Relaxed structures from a DFT study of these cases:
- an O vacancy with added 2 H near the interface of amorphous HfO2 on amorphous InGaZn4O7
- an O vacancy near the interface of amorphous HfO2 on amorphous InGaZn4O7

They can include metastable forms and reference structures, such as a clean host or a free molecule. Learned potentials proposed many of the starting structures, and made any amorphous part.

A periodic cell (Ga11H2Hf40In11O156Zn44, charge +4), relaxed in r2SCAN:
264
Lattice="11 0 0 0 11 0 0 0 26.5684" pbc="T T T"
O 4.424 8.562 0.209
O 10.985 7.083 0.537
O 2.994 6.441 0.645
O 9.749 9.461 0.841
In 1.459 2.482 0.871
O 6.784 8.956 0.969
Zn 0.196 10.749 1.043
Zn 7.338 7.089 1.091
O 6.171 5.536 1.279
Zn 2.852 8.324 1.443
Zn 5.876 1.788 1.493
O 1.296 4.453 1.501
O 1.872 9.924 1.539
O 5.151 10.969 1.541
In 8.025 10.501 1.556
O 10.849 1.536 2.017
Zn 4.431 5.985 1.984
Zn 3.311 0.032 2.223
O 7.8 1.438 2.224
Zn 10.193 7.902 2.161
O 2.598 1.832 2.519
Zn 5.534 9.143 2.534
O 5.374 3.257 2.611
O 8.893 4.131 2.617
Ga 9.288 2.366 2.711
Zn 6.92 4.364 2.656
O 8.432 7.245 2.758
O 4.241 7.795 2.909
Zn 1.438 5.168 3.247
O 3.419 5.422 3.613
O 7.018 9.986 3.611
Zn 0.945 1.839 3.747
In 3.694 3.215 3.749
O 0.09 6.535 3.661
O 10.188 9.188 3.942
In 9.059 5.685 4.078
O 3.957 10.581 4.096
Zn 8.168 8.631 4.325
Zn 5.759 0.204 4.478
O 9.892 1.912 4.475
O 1.68 3.519 4.476
O 7.103 4.894 4.583
Ga 3.532 7.084 4.556
O 2.122 8.403 4.581
Zn 10.033 10.978 4.656
Ga 0.347 7.977 4.8
O 5.007 2.058 5.042
O 1.175 0.309 5.158
Ga 2.652 10.067 5.21
Zn 6.33 3.388 5.417
O 8.236 7.229 5.649
O 4.888 7.323 5.846
O 10.01 4.968 5.874
Zn 1.022 4.651 5.96
Zn 6.537 6.188 5.996
Zn 9.475 3.074 6.059
O 8.845 10.588 6.139
O 2.255 6.146 6.189
O 5.92 10.88 6.543
O 0.005 7.999 6.63
Ga 1.07 1.311 6.727
Zn 4.547 1.379 6.759
O 7.68 2.5 6.779
O 5.341 4.561 6.794
Zn 5.199 9.001 6.851
Ga 7.611 0.606 7.001
O 0.318 2.945 6.962
O 3.156 9.515 6.952
Zn 3.926 5.769 7.137
In 9.398 6.554 7.29
Zn 10.011 9.606 7.287
O 2.764 1.154 7.468
Zn 1.895 7.713 7.538
O 0.165 0.154 7.895
O 7.562 5.625 7.996
In 6.5 3.772 8.389
O 5.099 2.162 8.501
O 6.136 8.402 8.486
Ga 2.551 10.48 8.542
Zn 0.374 3.844 8.737
O 3.419 6.916 8.664
O 9.154 8.511 8.737
O 7.733 0.373 8.845
O 10.614 5.648 8.768
O 2.248 4.068 9.15
O 1.525 9.006 9.083
Zn 3.203 2.434 9.185
Zn 5.675 0.629 9.425
Ga 0.197 0.907 9.586
In 6.667 6.579 9.62
Zn 4.375 8.339 9.664
O 4.145 10.312 9.669
O 10.379 2.499 9.814
O 2.026 0.843 9.931
In 7.442 9.466 9.861
O 5.232 5.058 10.01
In 10.695 8.856 10.093
In 3.132 5.569 10.277
O 7.221 3.286 10.431
Zn 8.051 1.526 10.532
Ga 10.215 5.933 10.504
O 8.361 6.159 10.888
O 10.561 10.763 10.866
O 6.04 8.14 11.009
O 6.577 0.172 11.073
O 3.942 2.333 11.16
O 0.293 7.26 11.221
Zn 5.464 3.594 11.368
O 3.616 7.384 11.435
In 3.535 0.281 11.493
O 8.678 8.885 11.535
Zn 10.684 2.737 11.733
Zn 8.339 4.311 11.69
H 1.167 10.391 11.652
O 10.391 4.629 11.773
O 2.251 4.896 12.141
Zn 1.935 7.999 12.107
Zn 2.444 2.947 12.234
O 1.913 10.046 12.202
O 8.969 1.886 12.316
H 8.313 9.463 12.286
Ga 5.102 7.665 12.534
Zn 9.657 0.056 12.572
Zn 8.348 7.233 12.597
O 0.922 1.904 12.921
Zn 6.409 0.311 13.001
O 5.064 4.189 13.187
Zn 0.488 5.612 13.186
O 4.449 0.405 13.393
O 6.579 6.97 13.463
O 7.962 10.353 13.504
O 8.207 4.358 13.633
Zn 3.344 4.987 13.748
O 1.603 7.248 13.808
O 9.669 6.72 13.91
O 10.492 9.916 13.904
O 6.652 2.013 13.993
Zn 1.268 10.73 14.014
Ga 8.403 2.54 14.063
Zn 6.438 5.041 14.174
O 4.446 8.154 14.214
O 2.878 2.949 14.254
Zn 10.925 8.101 14.487
Hf 4.801 2.385 14.693
O 10.907 4.42 14.745
Hf 0.911 2.645 14.951
Zn 4.244 10.325 15.066
O 9.755 1.857 15.15
O 2.407 9.688 15.261
Hf 8.853 10.123 15.327
Hf 9.241 5.383 15.418
O 3.015 5.618 15.481
Hf 6.213 7.79 15.465
O 1.117 0.815 15.63
O 8.137 8.357 15.644
Hf 2.679 7.628 15.658
O 7.054 5.893 15.875
O 5.074 3.895 15.993
O 5.808 9.683 16.091
O 4.755 1.095 16.184
O 8.242 3.71 16.153
O 0.748 7.389 16.192
O 7.795 0.498 16.365
O 10.423 9.576 16.51
O 1.74 3.256 16.751
O 4.729 7.242 16.776
Hf 1.323 10.408 17.103
Hf 8.952 2.03 17.167
Hf 3.287 4.501 17.151
O 9.705 5.971 17.305
Hf 6.641 4.463 17.439
Hf 6.016 0.175 17.521
O 2.583 8.78 17.564
Hf 10.485 7.812 17.714
O 10.424 0.846 18.048
O 10.234 3.411 18.148
O 2.167 0.789 18.189
O 7.351 2.72 18.258
O 2.856 6.103 18.288
O 4.883 4.223 18.467
Hf 4.069 7.865 18.549
Hf 0.969 2.3 18.555
O 8.758 8.506 18.685
O 4.936 9.828 18.704
O 7.538 5.629 18.792
O 0.285 9.464 18.808
O 7.639 0.212 18.872
O 5.222 1.47 19.162
O 2.367 3.745 19.199
Hf 9.417 4.964 19.273
O 0.468 6.978 19.372
Hf 9.456 10.461 19.52
O 5.668 7.404 19.801
Hf 4.254 3.171 20.115
Hf 1.863 5.569 20.144
Hf 7.712 7.685 20.224
Hf 7.261 1.86 20.3
O 8.624 3.544 20.432
O 2.949 7.532 20.447
Hf 4.428 10.911 20.37
O 0.694 1.968 20.535
Hf 1.165 8.752 20.482
O 2.494 10.264 20.459
O 9.087 1.05 20.723
O 10.97 4.663 20.677
O 9.014 6.366 20.887
O 3.429 1.577 21.13
O 5.967 3.327 21.094
O 8.633 9.338 21.078
O 0.003 10.345 21.12
O 3.626 4.94 21.163
O 6.213 0.407 21.338
Hf 10.061 2.645 21.603
Hf 4.806 7.35 21.686
Hf 1.665 0.644 21.832
O 4.681 9.426 21.804
O 0.017 7.946 22.091
O 6.765 8.07 22.152
O 1.472 5.94 22.263
Hf 10.238 5.882 22.494
O 7.913 2.42 22.641
O 5.881 5.851 22.579
Hf 9.87 9.781 22.803
O 10.909 1.155 22.926
O 1.821 9.638 22.944
Hf 6.362 10.089 22.857
O 1.837 3.282 22.995
Hf 6.632 4.004 22.959
O 10.363 3.916 23.173
Hf 3.062 4.701 23.16
O 3.614 7.192 23.315
O 8.33 5.432 23.44
O 8.228 10.777 23.446
Hf 1.58 7.658 23.519
O 4.701 3.465 23.633
O 8.898 8.169 23.739
O 2.391 0.981 23.771
Hf 7.152 7.047 24.058
O 5.708 0.539 24.199
Hf 0.624 2.443 24.481
O 10.986 6.651 24.478
O 5.93 8.789 24.541
Hf 7.839 1.43 24.634
O 10.863 9.582 24.648
Hf 4.082 1.893 24.886
O 7.254 3.492 24.941
Zn 9.205 4.076 24.905
O 2.486 5.69 24.854
Hf 1.894 10.403 24.976
O 9.611 2.015 25.066
O 5.638 6.036 25.194
O 2.239 8.399 25.292
Hf 3.992 7.145 25.476
O 2.447 2.887 25.632
Hf 9.884 8.06 25.638
O 0.032 4.047 25.742
O 3.689 0.008 25.765
O 8.189 7.023 25.893
O 0.865 0.834 26.036
Hf 5.548 10.138 26.142
O 7.331 0.269 26.239
Zn 5.965 4.359 26.237
O 5.189 2.554 26.379
Hf 1.136 5.602 26.423

A periodic cell (Ga11H2Hf40In11O156Zn44, charge +2), relaxed in r2SCAN:
264
Lattice="11 0 0 0 11 0 0 0 26.5684" pbc="T T T"
O 4.412 8.627 0.071
O 2.971 6.473 0.616
O 10.96 7.132 0.555
In 1.498 2.54 0.855
O 6.783 8.989 0.897
O 9.723 9.504 0.898
Zn 0.144 10.816 1.04
Zn 7.325 7.122 1.098
O 6.172 5.558 1.306
Zn 2.867 8.386 1.357
O 1.882 9.994 1.357
Zn 5.879 1.825 1.457
O 1.314 4.504 1.475
O 5.183 10.998 1.508
In 7.99 10.536 1.57
Zn 4.4 5.972 1.934
O 10.856 1.593 2.006
Zn 3.328 0.067 2.12
Zn 10.17 7.92 2.193
O 7.773 1.463 2.285
O 2.616 1.851 2.488
Zn 5.548 9.185 2.473
O 5.351 3.276 2.598
Ga 9.285 2.366 2.746
O 8.877 4.128 2.651
Zn 6.904 4.369 2.69
O 8.413 7.24 2.771
O 4.261 7.821 2.775
Zn 1.452 5.183 3.243
O 3.43 5.457 3.622
O 7.057 9.965 3.586
Zn 0.957 1.827 3.722
O 0.079 6.49 3.675
In 3.702 3.217 3.766
O 10.246 9.143 3.942
O 3.977 10.53 3.972
In 9.026 5.678 4.113
Zn 5.761 0.211 4.4
O 1.687 3.518 4.441
Zn 8.169 8.603 4.365
O 9.917 1.852 4.483
Ga 3.7 7.138 4.462
O 7.066 4.857 4.623
O 2.182 8.305 4.56
Zn 10.101 10.917 4.697
Ga 0.391 7.92 4.807
O 4.989 2.031 5.047
O 1.253 0.283 5.098
Ga 2.711 10.007 5.136
Zn 6.328 3.342 5.465
O 8.252 7.177 5.661
O 5.036 7.388 5.682
Zn 0.958 4.595 5.941
O 9.984 4.894 5.859
Zn 9.497 3.004 6.084
Zn 6.499 6.126 6.08
O 8.993 10.497 6.22
O 6.003 10.833 6.403
O 2.205 5.947 6.464
O 0.047 7.909 6.612
Ga 1.175 1.274 6.681
Zn 4.643 1.284 6.791
O 7.714 2.402 6.768
Zn 5.312 8.981 6.757
O 3.272 9.512 6.84
O 0.365 2.873 6.938
O 5.337 4.479 6.883
Ga 7.669 0.494 6.971
In 9.444 6.513 7.304
Zn 10.174 9.529 7.424
O 2.84 1.135 7.471
Zn 3.667 5.195 7.46
Zn 1.857 7.463 7.682
O 0.401 0.066 7.866
O 7.631 5.481 7.968
O 6.356 8.289 8.335
In 6.571 3.619 8.415
Ga 2.595 10.364 8.427
O 5.202 1.998 8.557
Zn 0.675 3.805 8.694
O 10.707 5.498 8.691
O 7.679 0.216 8.789
O 9.386 8.345 8.82
O 3.508 6.77 8.861
O 2.627 4.002 8.969
O 1.568 8.893 9.005
Zn 3.307 2.199 9.25
Zn 4.607 8.258 9.38
O 4.239 10.155 9.419
Zn 5.732 0.423 9.505
Ga 0.377 0.813 9.585
In 6.734 6.456 9.569
O 10.807 2.499 9.837
In 7.67 9.301 9.845
O 2.182 0.629 10.021
O 5.381 4.886 10.036
O 7.381 3.081 10.414
In 3.297 5.409 10.447
Ga 10.266 5.8 10.413
In 10.905 8.858 10.356
O 10.086 10.84 10.419
Zn 8.216 1.291 10.469
O 8.42 6.069 10.85
O 6.003 7.995 10.868
O 0.448 6.995 11.127
O 6.775 10.984 11.11
O 4.142 2.294 11.226
Zn 5.7 3.544 11.441
In 3.364 10.219 11.523
Zn 8.415 4.207 11.63
O 8.827 8.876 11.607
O 10.38 4.463 11.7
H 4.366 1.545 11.837
Zn 10.711 2.55 11.78
O 1.336 9.591 11.967
O 2.2 4.573 12.094
Zn 2.016 7.755 12.128
O 3.717 6.715 12.166
Zn 2.523 2.667 12.292
Zn 9.45 10.628 12.283
O 9.038 1.58 12.357
Zn 8.329 7.231 12.49
Ga 5.051 7.985 12.553
Zn 6.194 0.17 12.903
O 0.975 1.701 12.971
Zn 0.478 5.428 13.055
O 4.268 0.548 13.202
O 5.15 4.094 13.234
H 7.561 9.281 13.328
O 6.553 7.15 13.44
O 8.199 4.156 13.56
Zn 3.454 5.139 13.571
Zn 1.017 10.776 13.654
O 1.37 7.08 13.809
O 6.608 1.811 13.906
O 9.575 6.615 13.856
O 10.18 9.951 13.938
Ga 8.36 2.34 13.977
Zn 6.512 5.175 13.963
O 7.199 9.838 14.038
O 2.97 2.912 14.265
Zn 10.723 8.095 14.336
O 10.927 4.212 14.613
O 4.537 8.36 14.559
Hf 4.861 2.374 14.752
Zn 4.064 10.341 14.821
O 2.195 9.743 14.853
Hf 1.111 2.617 14.991
O 9.437 1.575 15.263
Hf 9.28 5.211 15.319
O 3.119 5.751 15.409
Hf 2.566 7.718 15.386
Hf 8.839 10.359 15.472
O 0.981 0.806 15.629
O 7.262 5.899 15.626
Hf 6.469 7.816 15.565
O 4.721 0.786 16.046
O 8.395 8.412 15.993
O 5.082 3.821 16.076
O 8.164 3.723 16.204
O 0.667 7.957 16.154
O 7.511 0.515 16.471
O 1.869 3.307 16.745
O 10.258 9.973 16.741
O 5.835 9.199 16.933
Hf 1.345 10.273 16.915
O 5.365 6.671 16.968
O 9.774 6.03 17.06
O 2.954 8.837 17.115
Hf 3.354 4.694 17.167
Hf 8.727 2.08 17.302
Hf 6.627 4.753 17.404
Hf 10.196 7.96 17.56
Hf 5.851 0.15 17.67
O 1.982 0.709 18.103
O 10.249 3.522 18.051
Hf 4.466 7.997 18.196
O 10.209 1.036 18.3
O 2.959 6.33 18.293
O 7.264 2.985 18.374
Hf 0.925 2.321 18.5
O 4.893 4.376 18.499
O 7.694 5.889 18.724
O 0.492 9.29 18.684
O 7.56 0.443 18.926
O 8.775 8.707 18.877
O 4.759 9.946 18.968
O 2.324 3.885 19.137
O 0.167 6.711 19.148
O 5.111 1.559 19.187
Hf 9.578 5.133 19.176
Hf 9.358 10.645 19.597
O 5.631 7.465 19.813
Hf 4.202 3.307 20.085
Hf 1.798 5.714 20.086
Hf 7.672 7.721 20.271
Hf 7.231 2.078 20.365
O 8.669 3.699 20.415
O 0.663 2.067 20.498
Hf 1.163 8.933 20.497
Hf 4.4 0.059 20.569
O 2.738 7.604 20.619
O 2.44 10.442 20.633
O 10.961 4.707 20.736
O 9.005 1.19 20.84
O 8.982 6.442 20.928
O 5.898 3.5 21.102
O 10.879 10.437 21.055
O 3.385 1.767 21.194
O 3.514 4.994 21.191
O 8.355 9.566 21.245
O 6.206 0.567 21.41
Hf 10.05 2.8 21.577
Hf 4.706 7.429 21.674
Hf 1.617 0.862 21.895
O 4.743 9.498 21.867
O 10.973 8.006 22.035
O 6.734 8.016 22.137
O 1.395 5.947 22.31
Hf 10.186 5.948 22.492
O 7.815 2.575 22.648
O 5.734 5.93 22.617
Hf 6.636 10.062 22.692
O 1.677 3.17 22.892
Hf 9.942 9.911 22.88
O 10.839 1.194 22.962
Hf 6.522 4.12 22.992
O 1.564 9.739 23
Hf 2.881 4.625 23.127
O 10.287 3.993 23.215
O 8.261 5.522 23.436
O 3.58 7.375 23.356
Hf 1.542 7.71 23.473
O 8.312 10.928 23.53
O 4.596 3.515 23.624
O 2.421 0.977 23.802
O 8.869 8.297 23.764
Hf 7.124 7.125 24.094
O 5.731 0.639 24.219
Hf 0.496 2.493 24.532
O 10.947 6.751 24.473
O 6.1 8.941 24.471
Hf 7.745 1.529 24.641
O 2.432 5.712 24.802
O 10.769 9.735 24.785
Hf 4.078 1.908 24.867
Zn 9.12 4.182 24.915
O 7.178 3.602 24.97
Hf 1.855 10.446 25.041
O 9.529 2.129 25.12
O 5.62 6.13 25.227
O 2.131 8.421 25.292
Hf 3.924 7.16 25.438
O 2.384 2.969 25.553
O 10.963 4.145 25.747
Hf 9.857 8.132 25.661
O 3.68 0.062 25.79
O 8.191 7.04 25.904
O 0.824 0.927 26.047
Hf 5.576 10.209 26.044
O 7.311 0.388 26.284
Zn 5.919 4.42 26.269
O 5.109 2.631 26.396
Hf 1.099 5.663 26.403

A periodic cell (Ga11H2Hf40In11O156Zn44, charge +2), relaxed in r2SCAN:
264
Lattice="11 0 0 0 11 0 0 0 26.5684" pbc="T T T"
O 4.429 8.633 0.055
O 2.983 6.479 0.605
O 10.966 7.14 0.557
In 1.481 2.568 0.849
O 6.788 8.997 0.897
O 9.723 9.511 0.906
Zn 0.128 10.837 1.027
Zn 7.319 7.129 1.09
O 6.165 5.565 1.302
Zn 2.873 8.399 1.327
O 1.895 10.019 1.253
O 5.184 0.007 1.498
Zn 5.873 1.836 1.458
O 1.315 4.53 1.474
In 7.988 10.547 1.572
Zn 4.392 5.977 1.933
O 10.839 1.609 2.004
Zn 3.322 0.086 2.084
Zn 10.157 7.922 2.19
O 7.762 1.475 2.282
O 2.598 1.862 2.48
Zn 5.54 9.2 2.461
O 5.336 3.282 2.607
Ga 9.269 2.381 2.746
O 8.859 4.142 2.654
Zn 6.886 4.38 2.693
O 8.398 7.25 2.772
O 4.25 7.836 2.764
Zn 1.44 5.202 3.242
O 3.419 5.473 3.625
O 7.039 9.98 3.589
Zn 0.94 1.839 3.714
O 0.06 6.503 3.675
In 3.681 3.224 3.767
O 10.222 9.161 3.948
O 3.951 10.547 3.948
In 9.005 5.691 4.117
Zn 5.733 0.216 4.405
O 1.667 3.531 4.439
Zn 8.146 8.611 4.359
O 9.894 1.868 4.484
Ga 3.688 7.16 4.451
O 2.163 8.322 4.541
O 7.043 4.87 4.628
Zn 10.064 10.934 4.702
Ga 0.374 7.936 4.803
O 1.232 0.301 5.088
O 4.962 2.037 5.059
Ga 2.69 10.026 5.119
Zn 6.297 3.355 5.46
O 8.223 7.192 5.663
O 5.011 7.406 5.689
Zn 0.931 4.611 5.939
O 9.955 4.91 5.863
Zn 9.469 3.018 6.084
Zn 6.473 6.139 6.084
O 8.965 10.53 6.237
O 5.976 10.842 6.41
O 2.173 5.961 6.472
O 0.031 7.923 6.605
Ga 1.154 1.299 6.667
Zn 4.636 1.297 6.816
O 7.684 2.42 6.78
Zn 5.28 8.995 6.775
O 3.239 9.529 6.825
O 0.339 2.891 6.934
O 5.308 4.49 6.882
Ga 7.634 0.511 6.992
In 9.412 6.535 7.309
Zn 10.164 9.545 7.409
O 2.818 1.157 7.463
Zn 3.645 5.219 7.454
Zn 1.829 7.489 7.68
O 0.379 0.088 7.85
O 7.59 5.506 7.985
In 6.552 3.637 8.411
O 6.326 8.303 8.368
Ga 2.563 10.388 8.405
O 5.176 2.019 8.59
Zn 0.625 3.826 8.692
O 10.652 5.509 8.699
O 7.616 0.248 8.816
O 9.362 8.362 8.787
O 3.474 6.802 8.857
O 2.583 4.013 8.973
O 1.535 8.927 9.001
Zn 3.268 2.213 9.241
Zn 4.57 8.287 9.403
O 4.214 10.189 9.392
Zn 5.7 0.462 9.6
Ga 0.325 0.829 9.569
In 6.71 6.483 9.603
O 10.744 2.514 9.822
In 7.661 9.329 9.828
O 2.132 0.66 10.01
O 5.326 4.921 10.021
O 7.347 3.088 10.442
In 3.219 5.443 10.432
Ga 10.229 5.831 10.426
In 10.865 8.87 10.356
O 10.022 10.882 10.413
Zn 8.235 1.307 10.488
O 8.39 6.104 10.879
O 5.945 8.035 10.906
O 0.483 6.988 11.078
O 6.79 10.994 11.19
O 4.143 2.205 11.259
Zn 5.613 3.569 11.369
O 8.872 8.857 11.528
In 3.292 10.252 11.484
Zn 8.385 4.249 11.639
O 10.363 4.478 11.696
Zn 10.699 2.562 11.765
H 4.42 1.498 11.91
O 1.266 9.599 11.959
O 2.209 4.531 12.093
Zn 1.985 7.783 12.149
O 3.674 6.704 12.167
Zn 2.515 2.624 12.296
Zn 9.361 10.604 12.293
O 9.048 1.593 12.419
Zn 8.265 7.348 12.547
Ga 5.051 7.889 12.595
O 0.948 1.705 12.969
H 6.67 2.035 12.978
Zn 0.484 5.41 13.048
Zn 6.235 10.7 13.003
O 5.165 3.968 13.231
O 4.451 0.566 13.293
O 6.511 6.999 13.418
O 8.191 4.155 13.562
Zn 3.453 5.084 13.559
Zn 0.989 10.755 13.665
O 1.354 7.054 13.811
O 6.755 1.76 13.904
O 9.544 6.661 13.868
O 10.146 9.953 13.937
Zn 6.484 5.093 14.025
Ga 8.573 2.418 14.083
O 2.935 2.849 14.29
Zn 10.737 8.102 14.345
O 7.149 9.612 14.267
O 4.536 8.328 14.508
O 10.893 4.218 14.586
Hf 4.79 2.318 14.758
O 2.209 9.666 14.799
Zn 4.059 10.307 14.836
Hf 1.017 2.569 15.007
O 9.669 1.675 15.325
Hf 9.284 5.261 15.33
O 3.121 5.705 15.376
Hf 2.571 7.678 15.393
Hf 8.764 10.261 15.445
Hf 6.53 7.865 15.497
O 1.092 0.731 15.58
O 7.282 5.906 15.634
O 4.741 0.77 16.068
O 5.09 3.793 16.053
O 8.469 8.338 16.101
O 8.187 3.706 16.172
O 0.689 7.934 16.173
O 7.565 0.6 16.395
O 1.84 3.288 16.724
O 10.271 9.961 16.699
O 5.36 6.679 16.924
O 5.884 9.2 16.923
Hf 1.352 10.245 16.911
Hf 3.356 4.67 17.15
O 9.811 6.01 17.087
O 2.983 8.838 17.097
Hf 8.774 2.083 17.332
Hf 6.643 4.767 17.4
Hf 10.178 7.977 17.546
Hf 5.909 0.152 17.658
O 2.001 0.691 18.09
O 10.272 3.515 18.09
Hf 4.508 7.993 18.165
O 10.265 1.022 18.293
O 2.96 6.317 18.251
O 7.313 3.026 18.384
Hf 0.959 2.307 18.507
O 4.908 4.374 18.479
O 7.71 5.902 18.724
O 0.454 9.322 18.694
O 7.631 0.481 18.868
O 8.781 8.725 18.89
O 4.806 9.954 18.942
O 2.356 3.875 19.114
O 5.153 1.561 19.17
Hf 9.599 5.14 19.187
O 0.198 6.739 19.178
Hf 9.414 10.641 19.594
O 5.649 7.469 19.801
Hf 4.229 3.299 20.072
Hf 1.825 5.714 20.064
Hf 7.691 7.723 20.27
Hf 7.263 2.092 20.364
O 8.691 3.718 20.445
Hf 4.423 0.051 20.545
O 0.707 2.053 20.504
Hf 1.171 8.907 20.479
O 2.765 7.597 20.595
O 2.464 10.412 20.625
O 10.996 4.699 20.729
O 9.042 1.201 20.821
O 9.011 6.45 20.926
O 5.918 3.505 21.092
O 10.916 10.433 21.065
O 3.41 1.751 21.182
O 3.532 4.986 21.174
O 8.387 9.576 21.249
O 6.24 0.558 21.375
Hf 10.098 2.801 21.567
Hf 4.723 7.439 21.661
Hf 1.645 0.832 21.901
O 4.767 9.504 21.854
O 10.995 8.017 22.043
O 6.755 8.024 22.128
O 1.417 5.96 22.301
Hf 10.212 5.949 22.489
O 7.811 2.563 22.645
O 5.749 5.937 22.602
Hf 6.661 10.072 22.68
O 1.702 3.181 22.887
Hf 9.963 9.917 22.883
O 10.86 1.196 22.952
Hf 6.543 4.127 22.986
O 1.595 9.75 23.025
Hf 2.904 4.636 23.112
O 10.311 3.996 23.209
O 3.6 7.391 23.348
O 8.281 5.526 23.431
Hf 1.562 7.719 23.477
O 8.332 10.932 23.53
O 4.617 3.523 23.618
O 2.41 0.991 23.825
O 8.889 8.3 23.763
Hf 7.145 7.13 24.085
O 5.75 0.643 24.204
Hf 0.525 2.49 24.52
O 10.964 6.751 24.477
O 6.12 8.946 24.462
Hf 7.761 1.537 24.633
O 2.451 5.719 24.789
O 10.782 9.743 24.796
Hf 4.089 1.921 24.863
Zn 9.146 4.179 24.909
O 7.199 3.611 24.964
O 9.549 2.134 25.104
Hf 1.871 10.447 25.08
O 5.64 6.132 25.215
O 2.14 8.412 25.302
Hf 3.945 7.161 25.426
O 2.407 2.978 25.559
O 10.99 4.143 25.746
Hf 9.868 8.137 25.661
O 3.708 0.073 25.78
O 8.199 7.051 25.904
Hf 5.597 10.216 26.028
O 0.828 0.947 26.051
O 7.326 0.392 26.278
Zn 5.936 4.427 26.259
O 5.13 2.638 26.389
Hf 1.112 5.68 26.388
